Relaxed structures: amorphous Ge18S82

A learned potential made each cell by melting and quenching, and set its density. DFT then relaxed only the atoms.

A cell of the glass (Ge14S65), relaxed in r2SCAN-D3:
79
Lattice="13.1602 0 0 0 13.1602 0 0 0 13.1602" pbc="T T T"
S 1.549 0.874 0.143
S 8.869 4.796 0.106
S 8.853 2.742 0.222
S 4.095 12.152 0.197
S 4.693 7.814 0.474
S 5.262 4.537 0.688
S 9.681 11.547 0.708
S 0.559 7.17 0.837
S 11.686 7.147 1.157
S 8.458 7.978 1.211
S 11.678 11.861 1.163
S 3.597 3.598 1.465
S 1.861 0.497 2.097
S 3.54 12.172 2.094
Ge 8.919 9.968 2.157
Ge 9.128 2.668 2.45
S 1.528 6.201 2.374
S 10.994 3.976 2.647
S 9.136 0.525 3.075
S 7.317 3.693 3.225
S 0.744 10.605 3.444
S 7.064 10.599 3.355
Ge 11.804 11.49 3.365
S 2.601 7.585 3.457
S 5.872 8.943 3.469
S 12.326 2.706 3.564
S 10.44 9.79 3.784
S 8.893 6.869 3.982
Ge 6.87 7.395 4.808
S 5.403 5.646 4.967
S 11.982 12.944 5.07
Ge 9.877 0.531 5.181
Ge 7.41 2.969 5.311
S 1.578 4.011 5.301
S 6.161 1.114 5.408
S 12.668 3.605 5.368
Ge 1.509 7.897 5.388
S 0.72 10.219 5.46
S 9.626 5.796 5.578
S 12.711 7.114 5.575
S 9.533 2.571 6.029
S 2.248 11.37 6.354
S 6.27 4.568 6.479
S 8.984 12.124 6.468
S 7.196 8.143 6.865
S 3.038 7.926 7.004
Ge 7.136 0.021 7.071
S 2.087 3.448 7.205
S 1.623 1.432 7.251
Ge 9.083 7.052 7.362
S 5.934 11.368 7.498
S 12.846 1.42 7.917
S 10.556 8.504 8.012
Ge 2.225 9.778 8.002
Ge 12.603 7.311 8.071
S 4.311 12.228 8.513
S 0.194 9.555 8.674
S 7.25 1.486 8.757
S 8.657 5.43 8.905
S 10.559 5.115 9.587
S 3.6 10.653 9.569
S 11.232 12.457 9.73
S 12.928 0.329 9.763
S 7.493 9.08 9.915
S 8.008 0.329 10.312
S 9.925 0.731 10.724
S 3.284 3.081 10.91
S 0.053 3.774 10.935
S 11.046 6.595 10.964
S 1.91 4.609 11.139
S 7.235 7.386 11.081
S 8.58 10.229 11.178
S 7.018 10.694 12.51
S 4.644 6.033 12.589
S 12.393 3.659 12.827
S 5.189 0.74 12.944
Ge 3.397 2.126 12.942
Ge 11.038 5.464 12.89
Ge 6.754 8.493 12.99

A cell of the glass (Ge15S67), relaxed in r2SCAN-D3:
82
Lattice="13.3229 0 0 0 13.3229 0 0 0 13.3229" pbc="T T T"
Ge 7.06 6.793 0.305
S 11.519 2.629 0.534
S 6.653 3.56 0.645
Ge 8.638 9.804 0.646
S 5.016 7.61 0.739
S 3.211 2.486 0.815
S 1.222 8.884 0.972
Ge 9.874 13.044 1.137
S 3.86 6.041 1.341
S 1.424 2.073 1.459
S 10.453 8.897 1.57
S 5.803 13.241 1.585
Ge 5.523 11.009 1.845
S 11.82 12.498 2.085
S 8.107 6.475 2.25
S 7.317 9.875 2.437
Ge 7.483 4.386 2.568
S 0.203 8.445 2.695
S 13.217 6.416 2.849
S 8.692 13.269 3.019
S 9.269 3.331 3.474
Ge 4.294 5.688 3.512
S 3.29 8.848 3.636
S 4.092 10.711 3.586
Ge 10.652 12.705 3.981
S 5.846 4.155 4.064
S 2.455 4.504 4.063
S 1.497 0.672 4.173
S 13.011 1.901 4.254
S 1.023 5.902 4.508
S 10.093 4.818 4.633
S 4.568 7.573 4.69
S 0.669 11.043 4.84
S 10.408 10.688 4.961
S 11.668 0.917 5.364
S 4.672 0.698 5.722
S 8.115 7.7 5.672
S 1.475 12.788 5.744
S 6.688 1.203 5.905
S 6.853 11.029 5.868
S 12.303 8.071 6.244
S 9.56 4.449 6.58
Ge 0.071 9.983 6.696
S 3.614 1.934 6.852
Ge 7.97 5.951 7.058
Ge 7.45 9.281 7.116
Ge 10.303 11.211 7.128
Ge 7.326 12.787 7.147
S 5.818 5.329 7.222
S 0.306 3.576 7.334
S 9.489 13.261 7.424
S 2.578 5.989 7.507
S 1.965 9.452 7.741
S 12.288 11.282 8.111
S 12.395 7.291 8.15
S 5.602 8.897 8.312
S 1.82 4.219 8.373
S 9.211 9.753 8.397
Ge 1.276 7.489 8.519
S 4.409 12.611 8.84
S 3.699 1.139 8.932
Ge 5.962 6.783 8.919
S 8.177 6.531 9.22
S 6.463 12.688 9.205
S 0.348 0.972 9.461
S 11.997 1.842 10.31
S 0.551 12.644 10.634
S 1.571 7.324 10.733
S 4.776 6.405 10.78
S 3.489 8.019 10.865
S 2.932 3.265 12.132
S 1.057 3.933 12.102
Ge 13.047 2.068 12.301
S 7.88 8.433 12.366
S 0.943 0.201 12.522
S 7.393 4.853 12.545
S 9.027 11.695 12.885
S 4.835 10.912 13.038
S 13.029 9.762 13.111
S 9.88 1.591 13.201
S 11.516 8.432 13.164
S 4.502 12.991 13.279

A cell of the glass (Ge14S65), relaxed in r2SCAN-D3:
79
Lattice="13.1602 0 0 0 13.1602 0 0 0 13.1602" pbc="T T T"
S 8.721 6.919 0.145
S 10.725 10.143 0.303
S 5.35 1.913 0.827
S 1.554 4.495 0.829
Ge 1.358 6.72 1.048
S 7.909 3.949 1.178
S 1.145 10.137 1.229
S 7.348 1.987 1.316
Ge 12.308 9.225 1.606
S 12.37 7.007 1.686
Ge 6.067 7.969 2.02
S 12.329 12.778 2.14
S 10.35 0.089 2.191
S 5.112 10.001 2.206
S 6.907 11.02 2.258
S 0.714 3.729 2.588
S 4.452 6.468 2.638
S 2.745 7.615 2.628
S 7.383 4.826 2.957
S 10.207 1.915 3.132
S 8.032 8.223 3.133
S 2.074 2.423 3.325
S 11.818 9.925 3.696
S 12.856 11.702 3.813
S 7.749 10.124 3.894
S 5.837 1.098 4.129
S 9.045 4.765 4.182
S 4.259 13.057 4.3
S 3.351 3.422 4.637
S 7.448 0.016 4.967
Ge 9.175 1.428 5.06
S 8.66 3.512 5.759
S 5.426 5.812 5.868
S 1.81 6.081 5.957
S 3.426 0.034 6.232
S 1.558 8.095 6.245
S 10.461 0.074 6.303
S 12.848 3.133 6.413
S 11.43 6.543 6.357
S 6.717 7.316 6.353
Ge 3.54 2.232 6.575
S 5.54 8.982 6.626
Ge 0 5.273 6.995
S 5.626 2.823 7.185
S 10.073 5.679 7.627
S 5.151 4.754 7.656
S 9.026 8.991 7.966
Ge 9.374 0.053 8.273
Ge 0.47 2.324 8.349
S 1.718 8.431 8.282
S 7.449 12.078 8.399
S 13.098 0.159 8.463
S 9.305 2.265 8.504
S 2.621 2.733 8.541
S 5.007 9.083 8.615
S 3.529 7.685 8.901
S 0.294 5.361 9.24
Ge 9.533 7.192 9.162
Ge 8.748 10.599 9.473
S 3.263 12.38 9.541
S 10.507 11.944 9.723
S 12.633 3.577 9.899
S 7.92 2.775 10.013
S 7.726 6.109 9.97
Ge 1.155 12.586 10.194
S 11.045 7.754 10.714
S 0.316 10.585 10.809
S 8.598 4.45 10.911
S 7.912 9.803 11.367
Ge 3.96 12.021 11.6
S 1.253 0.937 11.841
S 6.02 12.86 11.76
S 5.376 1.647 11.957
S 3.884 9.844 12.036
S 1.517 7.373 12.059
Ge 9.649 8.651 12.207
Ge 1.689 9.592 12.29
S 2.487 12.962 13.044
S 6.715 7.238 13.134

A cell of the glass (Ge15S67), relaxed in r2SCAN-D3:
82
Lattice="13.3229 0 0 0 13.3229 0 0 0 13.3229" pbc="T T T"
Ge 2.292 2.715 0.012
S 1.585 0.655 0.456
S 8.847 4.802 0.558
S 9.469 7.998 0.692
S 10.023 3.149 0.83
Ge 6.185 0.518 1.024
S 11.354 11.127 1.164
Ge 3.378 12.911 1.248
S 6.561 9.911 1.666
S 3.009 3.898 1.755
S 2.167 11.11 1.764
S 8.127 13.196 1.92
S 3.325 7.651 2.047
Ge 8.889 1.907 2.362
Ge 8.195 8.554 2.426
S 12.973 4.014 2.512
S 4.625 0.883 2.573
Ge 8.406 5.07 2.745
Ge 3.407 9.68 2.936
S 7.041 6.766 3.125
Ge 11.405 9.997 3.088
S 12.84 8.268 3.248
S 7.309 3.191 3.261
Ge 1.563 3.325 3.342
S 5.512 10.399 3.374
S 10.556 1.405 3.735
Ge 11.414 3.444 3.999
S 9.414 9.529 4.025
S 1.608 1.201 4.062
S 10.146 5.297 4.076
S 12.493 11.359 4.481
Ge 0.387 9.511 4.887
S 2.62 9.633 5.03
S 2.335 4.312 5.2
S 4.846 1.688 5.815
Ge 2.65 2.177 5.789
S 12.25 3.501 6.077
S 5.485 7.033 6.475
S 11.543 1.777 6.933
S 13.123 8.735 6.936
S 7.264 7.899 7.024
S 9.493 1.892 7.074
S 7.178 9.947 7.167
S 1.723 1.545 7.74
S 5.281 2.387 7.714
S 8.793 4.944 8.023
S 1.37 9.424 8.094
S 4.315 6.925 8.196
S 1.204 11.402 8.475
S 10.543 5.869 8.586
S 8.969 3.012 8.713
S 4.597 11.192 8.728
S 6.127 0.861 8.783
S 1.997 3.138 8.952
S 0.075 4.081 9.045
S 6.439 10.297 9.06
S 5.288 5.713 9.527
S 0.651 5.902 9.68
S 4.758 12.978 9.736
S 11.355 0.589 9.999
S 9.573 8.422 10.364
S 10.183 6.457 10.519
S 6.569 7.02 10.514
S 0.417 11.473 10.466
S 13.233 0.073 10.77
S 8.719 12.154 10.791
S 11.111 9.51 11.203
S 9.867 0.488 11.38
S 3.889 2.753 11.742
Ge 0.962 5.531 11.915
S 4.476 9.132 12.12
S 3.108 5.948 12.299
S 5.922 7.635 12.341
S 0.408 3.434 12.37
S 8.189 11.144 12.468
S 0.806 8.646 12.714
S 5.5 3.539 12.759
S 6.893 2.057 12.867
Ge 10.03 9.966 13.112
Ge 2.894 7.964 13.191
S 5.026 12.334 13.191
S 13.166 6.911 13.281

A cell of the glass (Ge14S65), relaxed in r2SCAN-D3:
79
Lattice="13.1602 0 0 0 13.1602 0 0 0 13.1602" pbc="T T T"
S 4.092 6.579 0.057
S 12.946 9.226 0.373
S 7.527 3.045 0.457
Ge 10.866 8.446 0.463
S 12.984 12.756 0.718
S 6.848 4.925 0.839
S 3.277 3.233 0.92
S 2.658 7.592 1.138
S 9.582 10.17 1.089
Ge 4.674 4.903 1.426
S 11.376 3.256 1.618
Ge 12.059 5.396 1.638
S 10.463 6.898 2.018
S 3.689 1.578 2.086
S 8.288 2.219 2.19
S 5.513 8.754 2.674
S 5.814 10.794 2.651
S 0.307 12.623 2.672
S 9.769 3.377 2.95
S 3.971 11.473 3.134
S 0.357 5.239 3.349
S 11.735 0.3 3.59
S 4.519 5.504 3.609
S 0.887 7.162 3.845
S 2.841 1.822 3.919
S 7.592 6.505 4.174
S 6.27 4.814 4.346
S 3.36 9.954 4.588
S 5.018 8.849 4.722
S 4.536 2.338 5.035
S 12.315 1.497 5.14
S 8.944 6.094 5.551
Ge 0.061 7.339 5.914
S 6 12.095 6.079
S 11.549 8.775 6.295
S 9.868 12.387 6.25
S 0.499 11.766 6.53
S 12.565 5.295 6.597
Ge 11.913 13.13 6.768
Ge 4.143 1.482 7.044
S 2.974 5.124 6.995
S 1.622 8.377 7.131
S 4.204 12.423 7.058
S 7.006 10.788 7.284
S 8.089 6.89 7.379
S 9.273 3.088 7.51
Ge 13.12 9.822 7.505
S 4.733 5.949 7.699
S 2.096 1.783 7.828
S 5.962 2.29 8.028
Ge 8.817 11.808 8.13
S 12.701 5.795 8.635
S 9.643 6.554 8.618
Ge 2.262 3.839 8.699
S 12.008 0.777 8.834
S 9.937 10.057 8.948
Ge 5.421 4.23 8.96
Ge 10.017 1.723 9.117
Ge 9.022 4.472 9.255
S 0.173 4.07 9.474
S 8.481 0.193 9.692
S 12.859 10.03 9.754
S 7.06 4.851 10.281
S 3.705 3.951 10.363
S 1.611 9.662 10.395
S 6.947 9.419 10.513
S 1.761 7.642 10.747
S 10.161 3.233 10.751
Ge 9.104 9.703 10.988
S 1.722 0.364 11.34
S 3.795 0.44 11.561
S 10.049 7.785 11.661
S 4.315 10.307 12.325
S 6.107 9.405 12.428
S 9.667 11.268 12.5
S 12.975 5.551 12.776
S 0.689 1.254 12.861
Ge 0.96 7.47 12.854
S 4.382 12.296 13.01

A cell of the glass (Ge14S64), relaxed in r2SCAN-D3:
78
Lattice="13.1037 0 0 0 13.1037 0 0 0 13.1037" pbc="T T T"
S 5.961 0.576 0.455
Ge 0.377 11.673 0.618
S 1.944 0.148 0.697
Ge 7.259 2.379 0.652
S 6.198 4.339 0.812
S 13.074 6.303 0.79
S 6.71 9.707 1.006
S 4.706 10.431 1.026
S 2.379 3.789 1.285
Ge 0.078 8.424 1.452
S 11.12 9.273 1.637
S 9.625 0.427 1.744
Ge 1.493 5.58 2.244
S 8.548 2.066 2.448
S 2.814 7.372 2.498
S 12.729 11.662 2.762
S 9.076 11.96 2.878
S 3.25 2.953 2.961
S 4.268 10.75 2.969
S 1.281 8.462 3.353
S 8.777 6.016 3.493
S 8.725 8.12 3.453
S 4.497 12.789 3.474
S 12.888 1.679 3.563
S 10.593 8.84 3.631
S 0.863 12.973 3.688
S 0.601 5.03 4.217
Ge 1.434 2.97 4.276
S 6.446 3.689 4.537
S 10.103 12.612 4.632
S 5.664 7.4 4.829
S 5.982 12.957 4.82
Ge 7.172 5.731 5.025
S 3.879 6.543 5.417
S 8.958 11.967 6.187
S 2.184 2.346 6.303
S 5.48 3.228 6.295
S 12.407 10.798 6.319
S 4.822 12.366 6.538
S 9.777 2.4 6.582
S 11.274 3.771 6.844
S 2.562 9.764 6.828
S 7.936 5.712 7.125
S 0.544 1.467 7.183
Ge 10.47 10.826 7.41
S 3.823 6.29 7.459
Ge 7.01 3.826 7.826
S 9.656 8.783 7.76
S 5.939 9.078 7.814
Ge 0.591 9.764 7.838
Ge 3.829 8.431 8.121
S 5.464 0.177 8.185
S 12.62 2.935 8.169
S 8.639 2.354 8.3
S 0.022 7.657 8.26
S 7.071 12.25 9.048
Ge 11.128 7.945 9.212
S 10.478 12.084 9.249
S 0.856 11.051 9.637
S 5.715 4.085 9.652
S 10.323 5.895 9.656
Ge 6.135 10.311 9.653
S 3.481 8.576 10.325
S 6.61 5.739 10.488
Ge 11.938 11.019 10.542
S 4.099 10.535 10.569
S 7.618 9.278 10.968
S 11.241 8.994 11.164
S 5.348 0.697 11.606
S 3.586 1.793 11.602
S 10.707 5.632 11.646
S 2.032 0.519 11.709
S 8.489 2.815 11.939
Ge 7.627 4.84 12.268
S 11.87 12.356 12.31
S 7.712 10.575 12.58
S 9.171 6.39 12.792
S 1.152 9.684 13.061
